Relaxed structures: P-4m2 HgCdTe2(001) [zincblende (100)] on Pnma Ca2Ge(100)

4 cells of HgCdTe2(001) on 2 of Ca2Ge(100), with [010] along [001]; the film is strained by +4.6% and −2.4% in the plane and −1.7% along its normal. The learned potential PET-MAD placed the film on the substrate, for up to three pairs of terminations. DFT then relaxed up to 6 Å on each side of the interface, with the rest of the substrate held and the rest of the film rigid, and the same atoms of each slab alone.

The interface (48 Ca, 16 Cd, 24 Ge, 16 Hg and 32 Te atoms), relaxed in r2SCAN+rVV10:
136
Lattice="0 8.9986 0 -9.6456 0 0 0 0 60.48" pbc="T T F"
Ca -8.441 7.314 6.845
Ca -3.619 7.314 6.845
Ca -8.445 3.648 7.319
Ca -3.622 3.648 7.319
Ge -6.031 5.561 7.94
Ge -1.208 5.561 7.94
Ge -8.44 0.964 8.412
Ge -3.617 0.964 8.412
Ca -6.027 8.479 9.039
Ca -1.205 8.479 9.039
Ca -6.025 2.901 9.925
Ca -1.202 2.901 9.925
Ca -8.438 6.122 10.291
Ca -3.615 6.122 10.291
Ca -8.441 0.69 11.379
Ca -3.618 0.69 11.379
Ge -6.029 8.071 12.032
Ge -1.206 8.071 12.032
Ge -8.44 3.572 12.085
Ge -3.617 3.572 12.085
Ca -6.029 5.186 12.788
Ca -1.206 5.186 12.788
Ca -6.029 1.605 13.822
Ca -1.206 1.605 13.822
Ca -8.44 7.394 14.103
Ca -3.617 7.394 14.103
Ca -8.44 3.813 15.137
Ca -3.617 3.813 15.137
Ge -6.029 5.427 15.84
Ge -1.206 5.427 15.84
Ge -8.44 0.927 15.893
Ge -3.617 0.927 15.893
Ca -6.029 8.312 16.595
Ca -1.206 8.312 16.595
Ca -6.029 2.895 17.63
Ca -1.206 2.895 17.63
Ca -8.44 6.104 17.911
Ca -3.617 6.104 17.911
Ca -8.44 0.687 18.945
Ca -3.617 0.687 18.945
Ge -6.029 8.071 19.648
Ge -1.206 8.071 19.648
Ge -8.44 3.572 19.701
Ge -3.617 3.572 19.701
Ca -6.029 5.186 20.403
Ca -1.206 5.186 20.403
Ca -6.029 1.605 21.438
Ca -1.206 1.605 21.438
Ca -8.44 7.394 21.719
Ca -3.617 7.394 21.719
Ca -8.44 3.813 22.753
Ca -3.617 3.813 22.753
Ge -8.438 0.914 23.283
Ge -6.029 5.427 23.455
Ge -1.206 5.427 23.455
Ge -3.614 0.938 23.658
Ca -6.042 8.32 24.13
Ca -1.188 8.319 24.13
Ca -6.011 2.981 25.306
Ca -1.229 2.984 25.309
Ca -3.614 6.185 25.54
Ca -8.437 6.044 25.616
Ca -8.441 0.728 26.19
Ca -3.611 0.595 26.909
Ge -6.133 8.139 27.14
Ge -1.091 8.123 27.142
Ge -8.447 3.508 27.245
Ge -3.631 3.632 27.159
Ca -5.948 5.505 28.512
Ca -1.245 5.479 28.507
Hg -8.429 7.731 28.581
Ca -6.462 1.717 28.935
Ca -0.76 1.679 28.953
Hg -3.603 3.368 29.676
Te -8.4 5.463 30.72
Te -3.583 0.812 30.894
Te -3.578 5.96 30.961
Te -8.412 0.792 31.129
Cd -6.087 5.698 32.428
Cd -1.071 5.696 32.426
Cd -5.937 1.139 32.582
Cd -1.237 1.139 32.591
Te -5.99 3.448 34.151
Te -1.175 3.45 34.153
Te -5.994 7.867 34.217
Te -1.17 7.863 34.218
Hg -8.405 3.394 35.696
Hg -3.582 3.394 35.696
Hg -8.405 7.894 35.696
Hg -3.582 7.894 35.696
Te -8.405 1.145 37.413
Te -3.582 1.145 37.413
Te -8.405 5.644 37.413
Te -3.582 5.644 37.413
Cd -5.994 1.14 38.928
Cd -1.171 1.14 38.928
Cd -5.994 5.64 38.928
Cd -1.171 5.64 38.928
Te -5.995 3.39 40.62
Te -1.172 3.39 40.62
Te -5.995 7.89 40.62
Te -1.172 7.89 40.62
Hg -8.405 3.394 42.143
Hg -3.582 3.394 42.143
Hg -8.405 7.894 42.143
Hg -3.582 7.894 42.143
Te -8.405 1.145 43.86
Te -3.582 1.145 43.86
Te -8.405 5.644 43.86
Te -3.582 5.644 43.86
Cd -5.994 1.14 45.375
Cd -1.171 1.14 45.375
Cd -5.994 5.64 45.375
Cd -1.171 5.64 45.375
Te -5.995 3.39 47.067
Te -1.172 3.39 47.067
Te -5.995 7.89 47.067
Te -1.172 7.89 47.067
Hg -8.405 3.394 48.59
Hg -3.582 3.394 48.59
Hg -8.405 7.894 48.59
Hg -3.582 7.894 48.59
Te -3.58 1.139 50.31
Te -8.403 1.151 50.31
Te -8.403 5.638 50.31
Te -3.58 5.651 50.31
Cd -5.992 1.147 51.824
Cd -1.168 1.145 51.825
Cd -5.991 5.644 51.825
Cd -1.169 5.646 51.824
Te -5.764 3.394 53.585
Te -1.401 3.396 53.581
Te -6.224 7.895 53.581
Te -0.942 7.894 53.585
Hg -8.407 3.387 53.672
Hg -3.584 7.886 53.672

The strained slab of P-4m2 HgCdTe2(001) [zincblende (100)] alone (16 Cd, 16 Hg and 32 Te atoms), relaxed in r2SCAN+rVV10:
64
Lattice="0 8.9986 0 -9.6456 0 0 0 0 36" pbc="T T F"
Hg -3.583 3.397 6.548
Hg -8.406 7.896 6.546
Te -3.583 0.756 6.675
Te -8.407 1.537 6.677
Te -8.406 5.255 6.676
Te -3.583 6.037 6.677
Cd -5.994 1.144 8.261
Cd -1.172 1.144 8.262
Cd -5.994 5.644 8.262
Cd -1.171 5.644 8.261
Te -5.977 3.394 9.969
Te -1.195 3.394 9.969
Te -6.018 7.894 9.969
Te -1.154 7.893 9.969
Hg -8.409 3.396 11.483
Hg -3.586 3.396 11.483
Hg -8.409 7.895 11.483
Hg -3.586 7.895 11.483
Te -8.409 1.146 13.201
Te -3.586 1.146 13.201
Te -8.409 5.645 13.201
Te -3.586 5.645 13.201
Cd -5.998 1.142 14.716
Cd -1.175 1.142 14.716
Cd -5.998 5.641 14.716
Cd -1.175 5.641 14.716
Te -5.999 3.392 16.408
Te -1.176 3.392 16.408
Te -5.999 7.891 16.408
Te -1.176 7.891 16.408
Hg -8.409 3.396 17.93
Hg -3.586 3.396 17.93
Hg -8.409 7.895 17.93
Hg -3.586 7.895 17.93
Te -8.409 1.146 19.648
Te -3.586 1.146 19.648
Te -8.409 5.645 19.648
Te -3.586 5.645 19.648
Cd -5.998 1.142 21.163
Cd -1.175 1.142 21.163
Cd -5.998 5.641 21.163
Cd -1.175 5.641 21.163
Te -5.999 3.392 22.855
Te -1.176 3.392 22.855
Te -5.999 7.891 22.855
Te -1.176 7.891 22.855
Hg -8.409 3.396 24.377
Hg -3.586 3.396 24.377
Hg -8.409 7.895 24.377
Hg -3.586 7.895 24.377
Te -3.584 1.14 26.098
Te -8.407 1.153 26.098
Te -8.407 5.64 26.098
Te -3.585 5.652 26.098
Cd -5.996 1.148 27.611
Cd -1.172 1.146 27.613
Cd -5.995 5.646 27.613
Cd -1.173 5.648 27.611
Te -5.769 3.396 29.373
Te -1.405 3.397 29.369
Te -6.228 7.896 29.369
Te -0.946 7.895 29.373
Hg -8.411 3.388 29.46
Hg -3.588 7.888 29.46
